Relaxed structures: amorphous SiO2/HfO2 with an oxide layer of 75% Gd and 25% La

Each slab has the added oxide between SiO2 below and HfO2 above. Learned potentials melted, quenched and relaxed it. DFT then relaxed only its middle, for up to 12 steps.

A slab (Gd6Hf24La2O108Si24), relaxed in r2SCAN:
164
Lattice="10.5 0 0 0 10.5 0 0 0 30" pbc="T T F"
O 0.076 7.246 5.448
O 2.615 6.814 5.624
O 3.907 4.44 6.029
O 7.717 6.801 5.978
O 5.443 2.107 6.115
O 1.752 9.341 6.09
O 6.523 4.466 6.166
Si 1.427 7.761 6.2
O 3.986 0.092 6.274
O 5.176 6.732 6.267
Si 9.23 7.217 6.378
Si 3.738 6.014 6.457
O 6.92 10.473 6.46
Si 5.208 3.607 6.592
O 9.103 8.836 6.563
Si 6.545 5.991 6.734
Si 5.449 0.635 6.794
Si 2.524 10.424 7.022
O 1.488 1.186 7.248
Si 8.323 10.082 7.231
O 9.348 0.839 7.433
O 9.539 5.99 7.422
O 10.342 3.313 7.462
O 1.266 7.563 7.817
Si 0.108 1.765 7.942
O 3.376 6.123 8.042
O 5.057 3.62 8.208
Si 10.142 4.735 8.242
O 5.37 0.556 8.414
O 6.45 5.825 8.384
O 2.964 9.984 8.541
O 7.96 9.428 8.658
Si 2.001 6.512 8.813
O 1.083 5.178 8.853
Si 5.653 4.68 9.272
Si 4.172 0.146 9.419
O 0.275 1.813 9.512
O 9.199 4.199 9.513
O 7.788 1.473 9.56
O 3.394 1.478 9.999
Si 8.004 10.367 10.003
Si 8.155 2.972 10.11
O 6.791 3.794 10.135
O 2.281 7.138 10.246
O 4.78 5.351 10.409
O 4.569 9.776 10.687
O 9.475 10.374 10.712
Si 10.269 1.242 10.941
O 7.042 9.787 11.106
O 2.06 3.462 11.25
Si 2.583 1.917 11.333
O 9.192 2.499 11.366
Gd 0.186 4.517 11.614
O 5.569 7.601 11.584
O 1.144 1.05 11.734
Si 5.67 9.192 11.734
Si 5.021 6.093 11.876
Si 2.221 7.179 11.927
O 0.847 6.394 12.252
O 3.462 6.153 12.424
O 2.446 8.606 12.584
O 3.421 1.704 12.662
O 6.012 5.329 12.831
O 5.647 9.676 13.269
O 0.449 3.6 13.532
Gd 2.839 3.729 13.615
O 10.353 9.195 14.23
La 2.145 10.306 14.176
O 7.972 0.089 14.364
O 9.079 5.177 14.609
Si 6.354 10.397 14.602
O 5.567 1.231 14.932
Si 10.432 4.36 14.894
O 4.312 4.523 14.908
Gd 6.632 5.22 14.96
O 2.47 2.144 15.051
Si 9.425 10.262 15.058
O 10.463 0.991 15.238
O 1.213 5.39 15.175
O 7.812 7.219 15.52
La 10.237 7.319 15.642
O 6.123 9.361 15.865
O 10.203 3.457 16.227
Gd 3.285 5.948 16.234
O 5.428 6.801 16.153
O 2.156 8.006 16.198
Si 6.629 7.879 16.371
Gd 4.467 2.337 16.453
O 9.151 9.537 16.488
O 2.359 0.239 16.639
Hf 1.168 1.998 16.573
O 6.067 3.899 16.729
O 2.638 3.675 17.035
Hf 2.116 9.121 17.834
O 7.039 8.211 17.939
O 0.256 8.068 18.044
O 4.549 0.742 18.245
O 4.056 8.571 18.343
O 0.487 0.17 18.372
O 3.943 5.735 18.417
O 7.573 5.665 18.386
O 0.805 2.753 18.452
O 0.72 5.441 18.504
Hf 9.323 9.539 18.523
O 7.586 0.193 18.551
Gd 9.322 4.156 18.573
Hf 5.863 4.525 18.591
Hf 5.741 9.675 18.751
O 4.33 3.238 19.044
Hf 2.359 4.173 18.982
O 7.104 3.099 19.183
O 2.136 8.032 19.779
Hf 0.455 6.872 19.875
Hf 3.948 7.1 19.944
O 9.13 8.058 19.913
Hf 0.641 1.46 20.013
Hf 3.941 1.523 20.04
Hf 7.481 6.899 19.965
Hf 7.758 1.505 20.073
O 9.439 2.624 20.121
O 5.796 8.181 20.18
O 9.399 0.163 20.435
O 2.396 0.254 20.39
O 2.278 2.746 20.394
O 5.805 5.597 20.417
O 9.295 5.565 20.431
O 5.798 0.474 20.467
O 2.372 5.614 20.496
O 0.583 1.471 22.108
O 4.074 1.471 22.108
O 7.58 1.466 22.106
O 0.586 6.718 22.089
O 4.069 6.719 22.09
O 7.58 6.713 22.087
O 0.582 4.189 22.301
O 4.081 4.19 22.301
O 7.581 4.184 22.292
O 0.584 9.443 22.291
O 4.08 9.443 22.291
O 7.582 9.439 22.284
Hf 2.332 0.062 22.588
Hf 5.832 0.057 22.583
Hf 9.333 0.056 22.584
Hf 2.331 5.306 22.579
Hf 5.832 5.301 22.575
Hf 9.332 5.3 22.575
Hf 0.581 2.719 23.695
Hf 4.081 2.72 23.695
Hf 7.581 2.717 23.691
Hf 0.583 7.966 23.675
Hf 4.08 7.968 23.676
Hf 7.582 7.965 23.671
O 5.83 6.672 24.041
O 9.333 6.669 24.043
O 2.33 1.424 24.071
O 5.832 1.421 24.061
O 9.331 1.419 24.063
O 2.331 3.869 24.114
O 5.835 3.866 24.113
O 9.328 3.864 24.112
O 2.33 6.674 24.054
O 2.332 9.116 24.107
O 5.834 9.112 24.102
O 9.33 9.11 24.101

A slab (Gd6Hf24La2O108Si24), relaxed in r2SCAN:
164
Lattice="10.5 0 0 0 10.5 0 0 0 29" pbc="T T F"
O 3.533 9.895 5.014
O 1.272 0.677 5.103
O 3.287 2.171 5.07
O 3.229 7.18 5.364
O 9.991 2.781 5.457
Si 2.821 0.724 5.617
O 2.45 4.68 5.581
O 9.232 0.253 5.806
O 5.011 3.895 5.758
Si 0.002 1.269 5.864
O 7.404 2.807 5.914
Si 3.462 3.5 5.977
Si 3.416 8.642 6.045
Si 2.376 6.126 6.275
Si 8.826 3.444 6.385
O 0.836 6.633 6.437
O 8.62 5.064 6.484
Si 6.089 3.212 6.761
O 1.993 8.897 6.841
O 7.237 9.408 6.932
O 4.726 8.61 6.978
Si 8.752 9.887 7.106
O 3.221 0.674 7.223
O 6.768 6.92 7.178
O 9.786 8.64 7.278
O 0.48 1.343 7.424
Si 0.744 7.982 7.367
O 5.498 1.942 7.583
O 3.233 3.182 7.576
Si 7.53 5.58 7.6
Si 6.188 8.374 7.596
O 6.457 4.384 7.813
O 3.021 6.167 7.79
O 9.069 2.975 7.927
Si 3.953 1.817 8.125
O 8.807 0.345 8.425
Si 9.789 1.639 8.484
O 8.447 5.859 8.886
O 1.154 7.657 8.92
Si 2.534 6.811 9.219
O 6.039 8.432 9.227
O 3.663 1.428 9.631
O 10.489 1.791 9.919
O 3.499 8.009 9.876
O 2.287 5.575 10.179
Si 8.714 5.514 10.443
Si 5.038 8.264 10.507
O 9.371 4.041 10.621
La 2.275 10.48 10.627
O 7.246 5.381 11.088
O 9.596 6.674 11.092
Si 10.292 2.876 11.172
O 5.034 9.701 11.299
O 1.302 3.383 11.416
O 3.817 3.856 11.435
Si 2.386 4.586 11.457
O 5.274 6.994 11.459
O 0.47 10.15 11.988
O 5.422 1.866 12.255
O 9.697 1.964 12.349
Si 6.359 6.014 12.272
Si 4.906 0.32 12.576
Si 4.775 3.337 12.643
O 3.264 0.371 12.688
O 2.151 5.54 12.735
La 9.235 7.998 12.813
O 5.678 4.68 12.956
Si 10.286 0.632 13.109
O 7.196 7.001 13.22
O 9.181 10.206 13.87
O 3.861 3.064 13.964
O 10.405 4.569 13.963
Si 1.105 5.613 13.989
O 5.499 10.269 13.962
O 0.539 7.157 14.136
O 0.749 1.15 14.314
Gd 2.796 0.572 14.986
O 1.99 5.172 15.324
Hf 3.628 3.98 15.708
Gd 6.031 9.16 15.822
O 5.648 3.853 16.017
Gd 9.766 0.494 16.1
O 8.853 2.405 16.108
Gd 10.388 3.959 16.121
Gd 10.425 7.85 16.236
O 3.892 9.514 16.19
O 2.671 2.396 16.317
O 1.283 9.716 16.306
O 9.491 5.936 16.45
O 6.861 6.397 16.413
O 8.307 9.185 16.435
O 4.235 5.809 16.655
Si 5.786 5.278 16.783
O 0.669 1.447 17.836
O 1.442 7.409 17.811
Hf 2.632 9.289 17.804
O 6.191 10.422 17.757
Gd 7.795 2.477 18.042
Hf 8.254 6.064 18.027
O 1.292 4.296 18.056
O 3.743 3.987 18.218
O 9.119 4.201 18.215
O 3.432 0.634 18.319
O 8.874 0.551 18.3
O 6.394 4.786 18.312
O 3.857 7.722 18.312
O 9.36 7.797 18.28
Hf 2.378 2.386 18.447
Hf 2.74 5.922 18.443
Hf 7.85 9.323 18.612
O 6.854 7.459 18.776
O 1.127 9.54 19.352
O 6.192 2.282 19.52
Hf 5.091 0.553 19.575
Hf 10.399 0.797 19.656
Hf 5.076 3.923 19.728
Hf 10.493 4.203 19.733
Hf 0.207 7.744 19.758
Hf 5.191 7.868 19.79
O 1.349 5.998 19.958
O 1.161 2.478 20.055
O 9.137 2.47 20.142
O 4.176 5.887 20.062
O 9.202 5.947 20.099
O 6.411 9.559 20.075
O 3.804 2.388 20.178
O 3.893 9.424 20.192
O 9.213 9.405 20.226
O 5.074 0.681 21.804
O 10.326 0.672 21.818
O 5.075 4.179 21.805
O 10.328 4.173 21.821
O 5.076 7.68 21.801
O 10.327 7.675 21.821
O 2.547 0.676 22
O 7.8 0.685 22.011
O 2.55 4.179 22.003
O 7.801 4.181 22.009
O 2.547 7.678 21.998
O 7.804 7.683 22.01
Hf 3.667 2.428 22.285
Hf 8.918 2.431 22.305
Hf 3.666 5.93 22.285
Hf 8.918 5.931 22.305
Hf 3.666 9.428 22.283
Hf 8.918 9.434 22.304
Hf 1.085 0.674 23.398
Hf 6.326 0.684 23.393
Hf 1.087 4.175 23.4
Hf 6.328 4.182 23.392
Hf 1.086 7.676 23.4
Hf 6.328 7.683 23.39
O 2.237 2.425 23.817
O 5.037 2.435 23.761
O 7.478 2.435 23.827
O 10.295 2.425 23.774
O 2.233 5.93 23.817
O 5.035 5.936 23.759
O 7.475 5.933 23.822
O 10.29 5.924 23.778
O 2.235 9.423 23.817
O 5.035 9.433 23.757
O 7.475 9.434 23.823
O 10.291 9.432 23.777

A slab (Gd6Hf24La2O108Si24), relaxed in r2SCAN:
164
Lattice="10.5 0 0 0 10.5 0 0 0 29" pbc="T T F"
O 6.418 1.572 5.167
O 6.151 4.342 5.193
O 4.098 6.416 5.168
O 1.29 6.825 5.212
O 8.534 3.008 5.34
O 9.166 7.465 5.312
O 7.341 9.453 5.473
O 0.769 2.7 5.739
Si 6.956 3.012 5.736
O 6.619 6.899 5.744
O 4.811 10.078 5.732
O 10.021 4.987 5.801
Si 5.498 5.743 5.8
Si 6.309 0.128 5.926
Si 10.364 6.546 5.942
Si 2.75 7.057 5.907
Si 7.791 7.989 6.027
Si 9.867 3.431 6.147
O 2.774 8.665 6.138
O 2.642 0.963 6.197
Si 3.431 10.082 6.56
Si 2.055 2.389 6.695
O 3.116 3.634 6.715
O 5.06 5.32 7.306
O 2.64 6.227 7.301
O 6.863 2.955 7.369
O 6.517 0.387 7.511
O 10.346 6.828 7.553
O 8.091 8.083 7.634
O 9.66 3.035 7.722
Si 3.524 4.917 7.659
O 3.594 10.123 8.167
O 1.585 2.335 8.253
Si 6.589 1.735 8.396
Si 9.029 7.041 8.473
O 8.13 5.674 8.647
Si 0.266 2.987 8.929
O 5.201 2.248 9.129
O 3.512 4.379 9.205
O 7.749 1.278 9.409
O 5.98 4.718 9.365
O 0.602 4.484 9.513
Si 4.863 3.679 9.819
Si 3.866 9.915 9.8
Si 7.443 4.953 9.899
O 9.321 7.744 9.857
O 10.198 2.05 10.137
O 8.166 3.59 10.255
O 5.262 0.035 10.432
Si 8.603 2.074 10.5
O 2.59 10.453 10.605
O 4.28 8.437 10.66
Si 0.744 5.112 11.021
O 0.882 6.803 11.038
Si 10.262 8.013 11.11
O 0.322 9.495 11.144
O 5.078 3.689 11.436
O 7.172 5.645 11.359
O 7.054 8.856 11.577
Si 5.484 9.331 11.56
O 2.082 4.738 11.831
O 8.239 1.528 11.949
O 9.998 4.608 11.895
Si 1.633 10.172 11.927
Si 5.964 4.828 12.237
Gd 2.988 6.842 12.378
O 9.332 7.763 12.433
O 1.313 1.031 12.689
O 4.972 5.995 12.731
Si 7.98 8.635 12.911
O 2.146 8.943 12.893
O 5.098 9.531 13.093
Gd 0.836 3.125 13.23
Si 8.322 1.171 13.533
O 6.834 4.283 13.468
O 8.544 10.028 13.538
Gd 8.777 5.68 13.564
O 7.384 7.622 13.997
O 9.339 2.258 14.189
O 6.979 1.327 14.445
O 0.243 5.184 14.382
O 2.848 6.605 14.544
O 2.421 3.459 14.726
La 5.716 6.114 15.092
Gd 5.641 10.161 15.215
O 3.663 0.582 15.487
La 2.428 8.918 15.456
O 7.953 5.268 15.559
Gd 7.563 3.204 15.682
Hf 1.616 5.478 15.698
O 4.797 8.144 15.816
Hf 2.473 2.057 16.082
O 5.464 3.826 16.07
O 0.922 0.796 16.237
O 0.917 7.278 16.489
O 0.978 3.851 16.777
O 6.348 9.561 17.425
O 3.16 5.587 17.532
O 8.83 2.412 17.642
O 9.004 9.423 17.636
O 3.49 2.656 17.714
O 5.778 6.143 17.658
O 3.37 9.121 17.717
Hf 10.159 0.642 17.811
Hf 4.839 4.294 17.841
Hf 5.11 8.096 17.898
O 9.549 5.849 18.051
Hf 10.266 7.809 18.164
Hf 10.28 3.97 18.337
O 0.822 9.688 18.522
O 0.788 2.014 18.774
O 6.517 3.803 18.819
Hf 7.59 9.558 19.227
Gd 7.592 5.962 19.264
Hf 2.574 5.927 19.438
O 1.297 7.43 19.4
O 6.464 7.938 19.437
Hf 2.5 9.289 19.448
O 6.522 0.748 19.49
Hf 7.678 2.291 19.484
Hf 2.539 2.517 19.491
O 1.312 4.365 19.547
O 9.091 0.672 19.761
O 3.83 7.633 19.819
O 9.036 7.827 19.809
O 3.285 0.662 19.86
O 8.963 4.001 19.934
O 3.875 4.206 19.853
O 2.607 2.421 21.532
O 7.856 2.421 21.535
O 2.607 5.923 21.532
O 7.856 5.922 21.534
O 2.607 9.421 21.532
O 7.857 9.419 21.534
O 5.136 2.42 21.73
O 10.384 2.418 21.734
O 5.136 5.92 21.729
O 10.384 5.918 21.732
O 5.135 9.421 21.728
O 10.385 9.419 21.731
Hf 4.024 0.671 22.016
Hf 9.274 0.666 22.019
Hf 4.024 4.171 22.015
Hf 9.272 4.168 22.02
Hf 4.023 7.67 22.014
Hf 9.272 7.668 22.019
Hf 1.36 2.418 23.119
Hf 6.609 2.419 23.119
Hf 1.36 5.917 23.119
Hf 6.609 5.919 23.119
Hf 1.361 9.417 23.118
Hf 6.608 9.419 23.118
O 0.215 0.667 23.544
O 2.657 0.67 23.488
O 5.464 0.671 23.541
O 7.906 0.669 23.492
O 0.215 4.168 23.547
O 2.655 4.17 23.487
O 5.464 4.171 23.543
O 7.905 4.171 23.493
O 0.216 7.668 23.544
O 2.656 7.67 23.49
O 5.465 7.671 23.541
O 7.906 7.67 23.494

A slab (Gd6Hf24La2O108Si24), relaxed in r2SCAN:
164
Lattice="10.5 0 0 0 10.5 0 0 0 29" pbc="T T F"
O 2.559 4.74 5.006
O 4.433 6.752 5.02
O 5.259 4.156 5.076
O 10.474 4.151 5.343
Si 4.066 5.213 5.454
O 2.59 8.597 5.453
O 5.133 9.379 5.516
O 5.955 1.586 5.561
O 10.284 9.016 5.731
O 7.864 3.404 5.754
Si 6.244 3.152 5.94
Si 4.122 8.143 5.859
Si 1.242 4.993 5.958
O 0.971 6.608 5.989
O 7.634 10.082 6.017
Si 6.064 0.06 6.174
Si 1.165 8.214 6.16
Si 9.262 3.897 6.418
Si 8.955 9.348 6.656
O 3.843 5.244 7.053
O 9.126 5.378 7.06
O 8.441 7.936 7.23
O 5.896 3.523 7.486
O 1.379 4.453 7.509
O 4.256 7.725 7.457
O 9.848 2.943 7.632
O 5.434 0.229 7.674
O 1.408 8.662 7.693
O 6.817 6.023 7.834
Si 8.358 6.497 7.91
O 9.446 10.3 7.87
Si 3.867 6.323 8.247
Si 6.134 4.733 8.547
Si 0.545 3.571 8.607
O 3.222 1.014 8.714
Si 4.787 0.641 9.084
O 2.594 6.662 9.138
Si 1.654 8.007 9.179
O 4.843 5.476 9.252
Si 9.41 0.384 9.395
O 0.494 0.722 9.545
O 1.672 2.878 9.494
O 8.58 6.511 9.495
O 10.383 4.637 9.584
Si 1.977 1.323 9.719
O 8.382 1.627 9.703
O 5.695 1.796 9.742
O 7.061 3.996 9.666
O 0.35 7.357 9.822
Si 9.957 6.056 10.172
O 4.645 9.999 10.241
Si 7.079 2.477 10.31
O 2.286 8.994 10.267
O 9.115 9.795 10.56
O 2.521 0.887 11.195
Si 3.305 9.902 11.183
O 9.961 5.767 11.727
O 6.998 2.587 11.909
O 5.208 5.437 12.232
Si 9.043 9.652 12.181
O 1.58 3.591 12.281
La 2.757 5.333 12.279
O 9.454 8.143 12.611
O 3.537 9.479 12.676
O 7.514 9.999 12.677
Si 10.12 6.718 13.044
O 9.952 0.14 13.065
O 6.139 7.934 13.075
Si 5.457 6.528 13.405
O 1.222 6.838 13.363
La 0.732 2.028 13.505
Gd 6.023 3.625 13.542
Si 6.835 9.154 13.877
O 3.832 4.076 14.195
O 9.372 5.945 14.186
O 4.038 6.731 14.214
O 6.484 5.663 14.378
O 2.898 1.712 14.802
Gd 3.509 10.095 14.771
O 1.429 9.5 14.949
O 5.806 9.945 14.885
O 7.967 8.77 14.991
Si 2.864 3.287 15.251
O 1.28 3.684 15.392
Gd 9.853 10.004 15.41
Gd 1.736 7.437 15.485
O 9.972 1.714 15.597
O 6.344 3.49 15.89
Gd 8.338 6.447 15.964
Gd 4.912 5.585 16.062
O 10.202 7.893 16.29
O 3.634 8.4 16.369
O 6.323 7.335 16.501
O 3.494 3.689 16.69
Hf 6.47 9.266 16.857
Hf 10.325 3.063 17.04
O 9.266 4.714 17.206
O 5.626 0.799 17.471
Hf 6.644 2.628 17.635
O 8.216 9.954 17.569
O 1.668 6.745 17.84
O 1.512 1.529 17.851
O 8.648 2.114 17.973
O 1.578 9.195 17.987
O 4.51 6.149 18.123
O 8.574 7.147 18.149
Hf 10.422 7.963 18.275
O 1.13 3.988 18.42
Hf 3.45 8.108 18.357
Hf 2.899 2.928 18.463
O 5.394 9.02 18.571
O 4.978 3.091 18.69
O 7.018 4.321 18.831
Hf 8.695 0.547 19.325
Hf 1.458 0.173 19.39
Hf 4.962 0.312 19.422
Hf 8.358 5.691 19.367
Hf 1.683 5.588 19.506
O 10.122 9.552 19.483
Hf 5.18 5.036 19.566
O 3.28 9.656 19.656
O 6.805 1.206 19.89
O 3.235 1.52 19.891
O 3.219 4.336 19.863
O 10.336 6.524 19.873
O 10.328 1.512 19.982
O 6.692 6.509 20.019
O 3.115 6.941 20.028
O 1.509 0.298 21.582
O 5.007 0.298 21.582
O 8.51 0.298 21.583
O 1.507 5.549 21.581
O 5.009 5.549 21.581
O 8.51 5.549 21.579
O 1.509 2.823 21.774
O 5.009 2.824 21.776
O 8.506 2.824 21.774
O 1.508 8.075 21.773
O 5.008 8.075 21.776
O 8.508 8.075 21.774
Hf 3.258 1.709 22.065
Hf 6.757 1.709 22.065
Hf 10.257 1.709 22.064
Hf 3.257 6.96 22.063
Hf 6.758 6.96 22.063
Hf 10.257 6.959 22.063
Hf 1.509 4.295 23.163
Hf 5.009 4.295 23.164
Hf 8.508 4.296 23.164
Hf 1.508 9.545 23.165
Hf 5.009 9.545 23.166
Hf 8.509 9.545 23.166
O 3.258 0.339 23.54
O 6.758 0.338 23.539
O 10.259 0.339 23.539
O 3.257 5.589 23.537
O 6.76 5.589 23.537
O 10.257 5.59 23.537
O 3.258 3.148 23.59
O 6.758 3.147 23.592
O 10.257 3.148 23.587
O 3.257 8.397 23.589
O 6.759 8.397 23.591
O 10.258 8.397 23.588

A slab (Gd6Hf24La2O108Si24), relaxed in r2SCAN:
164
Lattice="10.5 0 0 0 10.5 0 0 0 29" pbc="T T F"
O 8.712 0.802 5.147
O 3.571 0.845 5.314
O 0.924 1.578 5.261
O 3.072 6.178 5.303
O 9.361 3.34 5.389
O 2.744 3.464 5.402
O 6.132 10.405 5.545
O 8.337 8.736 5.588
Si 9.87 1.815 5.726
O 0.664 5.128 5.71
Si 2.43 1.911 5.831
O 8.807 6.131 5.798
O 4.128 8.732 5.773
Si 7.721 10.218 5.89
Si 2.249 4.91 5.951
Si 9.651 4.77 6.132
Si 4.583 10.281 6.072
Si 3.612 7.319 6.359
Si 8.448 7.494 6.629
O 4.711 6.505 7.237
O 9.931 1.533 7.33
O 7.008 7.413 7.322
O 2.352 7.602 7.368
O 2.51 1.845 7.458
O 7.852 10.403 7.503
O 2.392 4.998 7.576
O 4.439 0.126 7.675
O 9.295 4.494 7.705
O 9.434 7.773 7.906
O 7.606 2.42 7.999
O 6.715 4.896 8.087
Si 6.062 6.389 8.097
Si 8.604 1.15 8.184
Si 2.115 6.365 8.407
Si 3.667 1.329 8.476
Si 7.96 3.932 8.457
O 4.771 2.489 8.852
Si 10.379 7.987 9.13
O 0.791 9.337 9.089
O 0.73 6.62 9.174
O 2.814 0.575 9.638
O 3.178 6.307 9.613
O 5.734 6.801 9.631
O 9.01 0.774 9.69
O 8.33 4.005 10.027
Si 1.731 10.058 10.198
O 9.385 8.135 10.363
Si 4.518 6.101 10.465
Si 4.985 2.894 10.551
O 4.926 4.564 10.674
O 2.491 8.892 11.01
O 0.698 0.403 11.231
Si 9.601 0.809 11.161
O 6.356 2.343 11.204
O 3.776 2.339 11.438
Si 8.753 3.933 11.572
O 9.992 4.986 11.734
O 9.246 2.27 11.849
Si 8.766 8.319 11.807
O 1.615 6.506 11.932
O 4.183 6.952 11.865
Si 2.711 7.694 12.097
O 7.359 7.704 12.065
O 8.952 10.035 12.079
Si 0.229 6.107 12.633
O 7.689 4.311 12.727
O 9.893 7.559 12.797
Gd 3.354 1.469 13.35
La 7.09 1.946 13.405
O 5.469 0.171 13.488
O 2.405 8.436 13.486
O 1.766 2.954 13.604
Gd 6.798 6.383 13.731
Gd 10.462 9.964 14.028
O 0.524 5.413 14.088
Si 0.97 3.854 14.619
O 7.029 8.655 14.616
O 1.912 0.246 14.696
O 8.963 0.786 14.813
Si 5.824 9.759 14.792
O 10.106 3.231 15.192
O 4.207 2.111 15.307
O 5.245 5.598 15.331
O 8.274 6.387 15.31
O 4.486 9.055 15.375
O 10.283 8.376 15.47
Hf 2.592 8.833 15.458
O 7.12 2.981 15.646
O 2.42 6.891 15.796
O 6.419 0.271 15.914
O 1.951 4.244 15.926
Hf 8.322 8.417 16.294
Hf 8.938 2.021 16.421
Hf 3.683 5.442 16.437
Gd 0.325 6.232 16.393
Gd 2.253 1.593 16.697
Hf 5.606 1.895 16.761
La 7.305 5.096 16.956
O 1.697 9.777 17.028
O 6.63 7.73 17.164
O 0.109 1.591 17.458
O 4.546 3.78 17.622
O 9.29 3.929 17.593
O 9.184 7.067 17.621
O 9.036 9.933 17.581
O 4.182 0.74 17.705
O 7.339 1.785 17.931
O 4.117 6.81 17.911
O 1.451 6.322 18.353
Hf 0.492 10.119 18.584
O 1.838 3.576 18.849
Hf 5.891 7.439 18.932
O 1.883 0.978 19.112
Hf 10.371 3.423 19.16
O 7.153 5.949 19.199
Gd 7.943 0.207 19.442
O 2.064 8.948 19.434
Hf 3.509 0.009 19.491
Hf 3.667 3.561 19.485
Hf 2.786 7.091 19.463
Hf 8.876 7.056 19.574
O 7.334 8.576 19.626
O 4.542 8.697 19.93
O 9.91 8.861 19.942
O 9.755 1.667 19.956
O 4.495 1.794 20.044
O 9.88 5.266 20.002
O 4.207 5.39 20.021
O 3.253 0.04 21.637
O 8.506 0.034 21.636
O 3.254 3.527 21.628
O 8.509 3.546 21.628
O 3.26 7.017 21.634
O 8.512 7.045 21.627
O 0.532 0.036 21.842
O 5.778 0.038 21.832
O 0.531 3.539 21.83
O 5.783 3.537 21.816
O 0.539 7.039 21.827
O 5.785 7.033 21.817
Hf 4.662 1.788 22.118
Hf 9.919 1.789 22.12
Hf 4.663 5.283 22.112
Hf 9.919 5.291 22.113
Hf 4.67 8.782 22.116
Hf 9.919 8.786 22.125
Hf 2.004 0.034 23.226
Hf 7.25 0.038 23.216
Hf 2.003 3.535 23.217
Hf 7.247 3.541 23.208
Hf 2.002 7.031 23.219
Hf 7.253 7.036 23.209
O 3.293 1.788 23.594
O 6.1 1.794 23.641
O 8.539 1.795 23.582
O 0.849 5.289 23.646
O 3.292 5.274 23.588
O 6.098 5.287 23.638
O 8.539 5.295 23.579
O 3.294 8.778 23.582
O 6.103 8.784 23.64
O 8.542 8.787 23.592
O 0.852 1.789 23.651
O 0.854 8.781 23.656

A slab (Gd6Hf24La2O108Si24), relaxed in r2SCAN:
164
Lattice="10.5 0 0 0 10.5 0 0 0 30" pbc="T T F"
O 4.519 5.859 5.496
O 6.736 7.377 5.635
O 4.384 8.617 5.598
O 4.951 3.143 5.83
O 5.227 0.574 6.032
O 8.844 5.83 5.973
Si 5.155 7.275 6.019
O 8.979 3.137 6.172
O 2.621 10.382 6.285
O 0.638 4.596 6.429
Si 4.517 4.554 6.487
Si 4.161 9.939 6.504
Si 8.043 7.101 6.57
O 9.036 8.365 6.632
O 8.569 0.456 6.678
O 1.422 2.11 6.74
Si 9.541 4.578 6.689
Si 5.426 1.963 6.847
Si 8.461 1.982 7.194
O 3.075 4.313 7.18
Si 1.598 0.597 7.32
Si 1.624 3.633 7.294
O 6.899 2.22 7.413
Si 9.264 9.726 7.468
O 0.322 10.137 7.513
O 5.689 4.797 7.594
O 5.017 7.252 7.645
O 7.51 6.721 8.067
O 4.37 9.854 8.144
O 4.508 1.939 8.201
O 9.303 4.631 8.322
Si 6.006 6.187 8.366
O 9.339 2.092 8.575
O 2.257 0.732 8.799
O 1.1 3.578 8.847
O 8.564 9.489 8.935
Si 3.866 0.668 8.985
Si 10.008 3.449 9.207
O 5.773 6.301 9.941
O 4.215 0.326 10.507
Si 8.709 9.171 10.511
O 9.662 3.578 10.768
O 9.783 7.937 10.761
Gd 5.226 8.834 11.057
O 7.261 8.794 11.052
O 9.254 10.495 11.311
O 2.675 2.822 11.432
O 4.863 4.342 11.39
Si 5.724 5.701 11.475
O 1.768 7.644 11.894
O 7.159 5.353 12.095
Si 0.19 7.682 12.081
O 4.903 6.912 12.2
Si 3.695 3.659 12.296
Gd 3.012 0.934 12.422
La 8.828 4.094 12.705
Si 9.986 0.021 12.766
O 0.906 0.727 12.766
O 4.841 9.957 12.936
O 10.219 6.31 12.976
O 10.22 8.883 13.106
O 4.327 2.572 13.393
O 3.192 4.769 13.366
Gd 3.04 6.883 13.555
O 9.146 0.406 14.084
Si 4.656 9.858 14.536
O 7.009 3.298 14.64
Si 0.06 6.372 14.627
O 4.512 8.235 14.718
O 3.333 0.22 14.888
O 0.481 4.821 14.926
O 1.215 7.437 14.879
Gd 4.834 3.997 15.07
O 9.462 2.939 15.485
O 9.254 6.819 15.457
La 9.957 9.323 15.548
O 3.872 5.977 15.63
O 5.817 10.319 15.587
Si 7.883 2.815 15.89
O 6.328 6.607 15.971
Si 4.842 7.209 15.996
Si 0.119 3.857 16.197
O 7.58 1.379 16.61
Gd 2.685 1.157 16.81
O 1.261 2.886 16.792
Si 6.818 10.46 16.832
O 4.303 3.015 16.943
O 7.927 9.259 16.961
O 7.745 3.946 17.065
O 1.065 9.975 17.052
Gd 8.012 6.268 17.181
O 4.509 8.219 17.191
O 10.264 4.743 17.526
O 6.18 10.305 18.379
O 9.458 7.556 18.61
O 2.986 10.284 18.691
O 2.708 4.857 18.752
O 6.106 4.935 18.762
O 2.661 2.325 18.881
O 6.173 2.411 18.922
O 9.641 2.55 18.934
Hf 1.03 3.652 18.938
Hf 4.428 3.697 18.91
O 6.41 7.68 18.913
Hf 1.149 9.231 18.913
O 2.652 7.772 18.979
Hf 4.484 8.842 19.033
O 9.741 10.109 18.995
Hf 7.802 3.554 19.077
Hf 8.019 9.036 19.139
O 8.184 5.299 20.011
O 0.761 5.244 20.224
Hf 2.655 6.264 20.275
Hf 6.15 6.282 20.326
Hf 2.858 1.069 20.413
Hf 6.178 1.105 20.408
Hf 9.762 1.128 20.368
Hf 9.757 6.578 20.369
O 1.114 0.037 20.464
O 7.862 0.013 20.509
O 4.406 5.214 20.52
O 4.595 10.392 20.549
O 4.533 7.685 20.738
O 0.952 2.531 20.791
O 4.442 2.495 20.784
O 0.868 7.807 20.761
O 8.054 7.794 20.843
O 7.924 2.508 20.858
O 2.717 6.61 22.438
O 6.21 6.605 22.442
O 9.709 6.607 22.439
O 2.721 1.354 22.463
O 6.213 1.352 22.465
O 9.707 1.352 22.465
O 2.717 3.88 22.648
O 2.719 9.137 22.637
O 6.222 9.135 22.64
O 9.717 9.135 22.637
O 6.213 3.878 22.659
O 9.713 3.877 22.654
Hf 0.966 2.766 22.946
Hf 0.968 8.02 22.917
Hf 4.469 8.018 22.918
Hf 7.968 8.017 22.921
Hf 4.464 2.763 22.951
Hf 7.962 2.764 22.952
Hf 2.72 0.096 24.041
Hf 6.22 0.096 24.044
Hf 9.718 0.096 24.042
Hf 2.716 5.358 24.027
Hf 6.213 5.358 24.034
Hf 9.714 5.358 24.029
O 0.967 1.391 24.416
O 4.466 1.39 24.425
O 7.962 1.392 24.426
O 4.462 6.65 24.396
O 0.964 6.65 24.388
O 7.962 6.651 24.397
O 0.967 4.211 24.463
O 4.461 4.208 24.471
O 7.965 4.211 24.469
O 0.969 9.448 24.455
O 4.471 9.446 24.455
O 7.971 9.447 24.46
